Relaxed structures: P63/mmc AgCoO2(10-10) on P4mm BaTiO3(110)

2 cells of AgCoO2(10-10) on 3 of BaTiO3(110), with [1-210] along [1-10]; the film is strained by −1.1% and −1.5% in the plane and +1.0% along its normal. The learned potential PET-MAD placed the film on the substrate, for up to three pairs of terminations. DFT then relaxed up to 6 Å on each side of the interface, with the rest of the substrate held and the rest of the film rigid, and the same atoms of each slab alone.

The interface (36 Ag, 21 Ba, 36 Co, 135 O and 21 Ti atoms), relaxed in r2SCAN+rVV10:
249
Lattice="0 5.6231 0 -12.1137 0 0 0 0 56" pbc="T T F"
O -10.14 1.396 6.89
O -6.103 1.396 6.89
O -2.065 1.396 6.89
Ba -8.078 5.618 7.911
Ba -4.04 5.618 7.911
Ba -0.002 5.618 7.911
O -8.149 2.929 8.073
O -4.111 2.929 8.073
O -0.073 2.929 8.073
Ti -10.055 2.592 8.154
Ti -6.017 2.592 8.154
Ti -1.979 2.592 8.154
O -10.158 4.353 9.396
O -6.12 4.353 9.396
O -2.082 4.353 9.396
O -10.129 1.456 9.56
O -6.091 1.456 9.56
O -2.053 1.456 9.56
Ba -12.098 2.79 10.91
Ba -8.06 2.79 10.91
Ba -4.022 2.79 10.91
Ti -10.01 5.542 10.866
Ti -5.972 5.542 10.866
Ti -1.934 5.542 10.866
O -8.167 5.612 10.864
O -4.129 5.612 10.864
O -0.091 5.612 10.864
O -10.139 1.406 12.292
O -6.101 1.406 12.292
O -2.063 1.406 12.292
O -10.139 4.217 12.292
O -6.101 4.217 12.292
O -2.063 4.217 12.292
Ba -12.101 0 13.698
Ba -8.063 0 13.698
Ba -4.025 0 13.698
Ti -10.026 2.812 13.698
O -8.161 2.812 13.698
Ti -5.989 2.812 13.698
O -4.123 2.812 13.698
Ti -1.951 2.812 13.698
O -0.085 2.812 13.698
O -10.139 1.406 15.104
O -6.101 1.406 15.104
O -2.063 1.406 15.104
O -10.139 4.217 15.104
O -6.101 4.217 15.104
O -2.063 4.217 15.104
Ti -10.026 0 16.51
O -8.161 0 16.51
Ti -5.989 0 16.51
O -4.123 0 16.51
Ti -1.951 0 16.51
O -0.085 0 16.51
Ba -12.101 2.812 16.51
Ba -8.063 2.812 16.51
Ba -4.025 2.812 16.51
O -10.139 1.406 17.915
O -6.101 1.406 17.915
O -2.063 1.406 17.915
O -10.139 4.217 17.915
O -6.101 4.217 17.915
O -2.063 4.217 17.915
Ba -12.101 0 19.321
Ba -8.063 0 19.321
Ba -4.025 0 19.321
Ti -10.026 2.812 19.321
O -8.161 2.812 19.321
Ti -5.989 2.812 19.321
O -4.123 2.812 19.321
Ti -1.951 2.812 19.321
O -0.085 2.812 19.321
O -2.076 1.411 20.63
O -10.126 1.463 20.741
O -6.122 1.461 20.746
O -6.123 4.245 20.775
O -2.066 4.227 20.755
O -10.112 4.256 20.763
O -0.064 0.033 22.121
Ba -12.043 2.825 22.069
Ba -4.07 2.832 22.068
Ti -1.907 5.611 22.115
O -8.161 0.035 22.158
O -4.192 0.043 22.156
Ba -8.076 2.826 22.176
Ti -9.999 5.569 22.178
Ti -6.016 5.58 22.166
O -2.04 1.602 23.22
O -10.073 1.415 23.629
O -6.198 1.423 23.633
O -10.129 4.354 23.633
O -2.092 4.489 23.621
O -6.174 4.36 23.684
Ti -1.938 2.716 24.649
O -4.128 2.892 24.737
O -0.07 2.925 24.723
Ti -10.076 2.706 24.927
Ti -5.966 2.719 24.899
O -8.219 3.018 24.986
Ba -12.094 0.032 25.107
Ba -4.08 0.017 25.071
Ba -8.067 0.125 25.235
O -2.076 1.423 25.804
O -10.199 1.785 26.475
O -6.139 1.831 26.469
Ag -2.113 3.282 27.541
O -0.013 3.346 27.543
O -4.209 3.361 27.538
O -4.179 0.417 27.616
O -0.052 0.401 27.636
Ag -2.115 0.412 27.792
Co -11.183 1.862 28.243
Co -5.156 1.88 28.235
Co -11.257 4.659 28.418
Co -5.082 4.676 28.409
Ag -8.168 3.281 29.038
O -10.22 0.468 29.136
Ag -8.171 0.468 29.088
O -6.121 0.482 29.126
O -10.215 3.256 29.122
O -6.122 3.27 29.118
O -12.103 1.883 29.936
O -4.24 1.889 29.934
Ag -2.115 1.888 30.041
O -12.104 4.682 30.028
O -4.241 4.689 30.024
Ag -2.116 4.649 30.056
Co -11.171 0.478 30.802
Co -5.174 0.485 30.799
Co -11.165 3.27 30.8
Co -5.179 3.277 30.798
O -10.239 1.874 31.648
Ag -8.172 1.876 31.609
O -6.106 1.879 31.647
Ag -8.172 4.683 31.616
O -10.238 4.688 31.654
O -6.107 4.693 31.653
O -4.203 0.475 32.445
O -0.032 0.473 32.443
O -4.206 3.281 32.445
O -0.028 3.279 32.442
Ag -2.118 0.465 32.474
Ag -2.117 3.273 32.487
Co -11.203 1.877 33.287
Co -5.146 1.879 33.29
Co -11.203 4.689 33.287
Co -5.146 4.69 33.29
O -10.255 0.477 34.129
Ag -8.176 0.46 34.125
O -6.097 0.465 34.13
O -10.255 3.289 34.129
Ag -8.176 3.271 34.125
O -6.097 3.277 34.13
O -4.198 1.886 34.944
Ag -2.118 1.863 34.946
O -0.04 1.872 34.94
O -4.198 4.698 34.944
Ag -2.118 4.675 34.946
O -0.04 4.684 34.94
Co -11.203 0.471 35.782
Co -5.146 0.473 35.785
Co -11.203 3.283 35.782
Co -5.146 3.285 35.785
O -10.255 1.883 36.624
Ag -8.176 1.865 36.62
O -6.097 1.871 36.625
O -10.255 4.695 36.624
Ag -8.176 4.677 36.62
O -6.097 4.683 36.625
O -4.198 0.48 37.439
Ag -2.118 0.457 37.441
O -0.04 0.467 37.436
O -4.198 3.292 37.439
Ag -2.118 3.269 37.441
O -0.04 3.278 37.436
Co -11.203 1.877 38.277
Co -5.146 1.879 38.28
Co -11.203 4.689 38.277
Co -5.146 4.69 38.28
O -10.255 0.477 39.119
Ag -8.176 0.46 39.115
O -6.097 0.465 39.12
O -10.255 3.289 39.119
Ag -8.176 3.271 39.115
O -6.097 3.277 39.12
O -4.198 1.886 39.934
Ag -2.118 1.863 39.936
O -0.04 1.872 39.931
O -4.198 4.698 39.934
Ag -2.118 4.675 39.936
O -0.04 4.684 39.931
Co -11.203 0.471 40.772
Co -5.146 0.473 40.775
Co -11.203 3.283 40.772
Co -5.146 3.285 40.775
O -10.255 1.883 41.614
Ag -8.176 1.865 41.61
O -6.097 1.871 41.615
O -10.255 4.695 41.614
Ag -8.176 4.677 41.61
O -6.097 4.683 41.615
O -4.198 0.48 42.429
Ag -2.118 0.457 42.431
O -0.04 0.467 42.426
O -4.198 3.292 42.429
Ag -2.118 3.269 42.431
O -0.04 3.278 42.426
Co -11.203 1.877 43.267
Co -5.146 1.879 43.27
Co -11.203 4.689 43.267
Co -5.146 4.69 43.27
O -10.259 0.471 44.108
Ag -8.174 0.466 44.119
O -6.087 0.472 44.11
O -10.259 3.282 44.108
Ag -8.174 3.277 44.119
O -6.087 3.284 44.11
O -4.189 1.878 44.912
Ag -2.118 1.871 44.947
O -0.048 1.877 44.908
O -4.189 4.69 44.912
Ag -2.118 4.683 44.947
O -0.048 4.688 44.908
Co -11.23 0.471 45.743
Co -5.12 0.472 45.748
Co -11.23 3.282 45.743
Co -5.12 3.284 45.748
O -10.282 1.877 46.556
Ag -8.175 1.873 46.619
O -6.068 1.878 46.558
O -10.282 4.688 46.556
Ag -8.175 4.684 46.619
O -6.068 4.69 46.558
O -4.197 0.471 47.434
O -0.037 0.47 47.431
O -4.197 3.282 47.434
O -0.037 3.282 47.431
Ag -2.117 0.467 47.479
Ag -2.117 3.278 47.479
Co -11.091 1.876 48.207
Co -5.256 1.876 48.21
Co -11.091 4.687 48.207
Co -5.256 4.687 48.21
O -10.244 0.469 49.025
O -6.099 0.469 49.031
O -10.244 3.281 49.025
O -6.099 3.281 49.031
Ag -8.171 0.471 49.121
Ag -8.171 3.282 49.121

The strained slab of P63/mmc AgCoO2(10-10) alone (36 Ag, 36 Co and 72 O atoms), relaxed in r2SCAN+rVV10:
144
Lattice="0 5.6231 0 -12.1137 0 0 0 0 35.84" pbc="T T F"
Ag -2.119 0.456 7.048
Ag -2.119 3.268 7.048
O -4.185 0.456 7.196
O -0.052 0.456 7.192
O -4.185 3.268 7.196
O -0.052 3.267 7.192
Co -11.309 1.861 8.002
Co -5.042 1.862 8.005
Co -11.309 4.673 8.002
Co -5.042 4.673 8.005
Ag -8.176 0.454 8.736
Ag -8.176 3.266 8.736
O -10.253 0.456 8.764
O -6.099 0.456 8.767
O -10.253 3.267 8.764
O -6.099 3.268 8.767
Ag -2.119 1.86 9.533
Ag -2.119 4.672 9.533
O -4.224 1.862 9.644
O -0.015 1.861 9.64
O -4.224 4.674 9.644
O -0.014 4.673 9.64
Co -11.182 0.456 10.449
Co -11.182 3.267 10.449
Co -5.17 0.456 10.452
Co -5.17 3.268 10.452
O -10.246 1.862 11.288
Ag -8.176 1.859 11.26
O -6.107 1.862 11.291
O -10.246 4.673 11.288
Ag -8.176 4.67 11.26
O -6.107 4.674 11.291
O -4.205 0.457 12.091
Ag -2.119 0.452 12.064
O -0.034 0.456 12.087
O -4.205 3.269 12.091
Ag -2.12 3.264 12.064
O -0.034 3.268 12.087
Co -11.206 1.862 12.928
Co -5.148 1.864 12.931
Co -11.206 4.674 12.928
Co -5.148 4.676 12.931
Ag -8.179 0.445 13.766
O -10.258 0.463 13.77
O -6.099 0.45 13.771
O -10.258 3.274 13.77
Ag -8.179 3.256 13.766
O -6.099 3.262 13.771
Ag -2.121 1.848 14.587
O -4.201 1.871 14.585
O -0.043 1.858 14.582
O -4.201 4.683 14.585
Ag -2.121 4.66 14.587
O -0.043 4.669 14.582
Co -11.206 0.456 15.423
Co -5.148 0.458 15.427
Co -11.206 3.268 15.423
Co -5.148 3.27 15.427
O -10.258 1.868 16.265
Ag -8.179 1.851 16.261
O -6.099 1.856 16.266
O -10.258 4.68 16.265
Ag -8.179 4.662 16.261
O -6.099 4.668 16.266
Ag -2.121 0.442 17.082
O -4.201 0.466 17.081
O -0.043 0.452 17.077
O -4.201 3.277 17.081
Ag -2.121 3.254 17.082
O -0.043 3.263 17.077
Co -11.206 1.862 17.919
Co -5.148 1.864 17.922
Co -11.206 4.674 17.919
Co -5.148 4.676 17.922
Ag -8.179 0.445 18.757
O -10.258 0.463 18.761
O -6.099 0.45 18.762
O -10.258 3.274 18.761
Ag -8.179 3.256 18.757
O -6.099 3.262 18.762
Ag -2.121 1.848 19.577
O -4.201 1.871 19.576
O -0.043 1.858 19.572
O -4.201 4.683 19.576
Ag -2.121 4.66 19.577
O -0.043 4.669 19.572
Co -11.206 0.456 20.414
Co -5.148 0.458 20.417
Co -11.206 3.268 20.414
Co -5.148 3.27 20.417
O -10.258 1.868 21.256
Ag -8.179 1.851 21.252
O -6.099 1.856 21.257
O -10.258 4.68 21.256
Ag -8.179 4.662 21.252
O -6.099 4.668 21.257
Ag -2.121 0.442 22.073
O -4.201 0.466 22.071
O -0.043 0.452 22.067
O -4.201 3.277 22.071
Ag -2.121 3.254 22.073
O -0.043 3.263 22.067
Co -11.206 1.862 22.909
Co -5.148 1.864 22.912
Co -11.206 4.674 22.909
Co -5.148 4.676 22.912
O -10.262 0.456 23.749
O -10.262 3.267 23.749
Ag -8.177 0.451 23.761
O -6.09 0.458 23.752
Ag -8.177 3.263 23.761
O -6.09 3.269 23.752
O -0.05 1.862 24.55
O -0.05 4.674 24.55
O -4.192 1.863 24.554
Ag -2.12 1.856 24.589
O -4.192 4.675 24.554
Ag -2.12 4.668 24.589
Co -11.233 0.456 25.385
Co -5.123 0.458 25.39
Co -11.233 3.267 25.385
Co -5.123 3.269 25.39
O -10.285 1.862 26.197
O -6.071 1.864 26.2
O -10.285 4.673 26.197
O -6.071 4.675 26.2
Ag -8.178 1.858 26.261
Ag -8.178 4.669 26.261
O -4.2 0.456 27.075
Ag -2.12 0.452 27.12
O -0.04 0.455 27.073
O -4.2 3.267 27.075
Ag -2.12 3.263 27.12
O -0.04 3.267 27.073
Co -11.094 1.861 27.849
Co -11.094 4.673 27.849
Co -5.259 1.861 27.851
Co -5.259 4.673 27.851
O -10.247 0.454 28.666
O -6.102 0.455 28.673
O -10.247 3.266 28.666
O -6.102 3.266 28.673
Ag -8.174 0.456 28.763
Ag -8.174 3.267 28.763
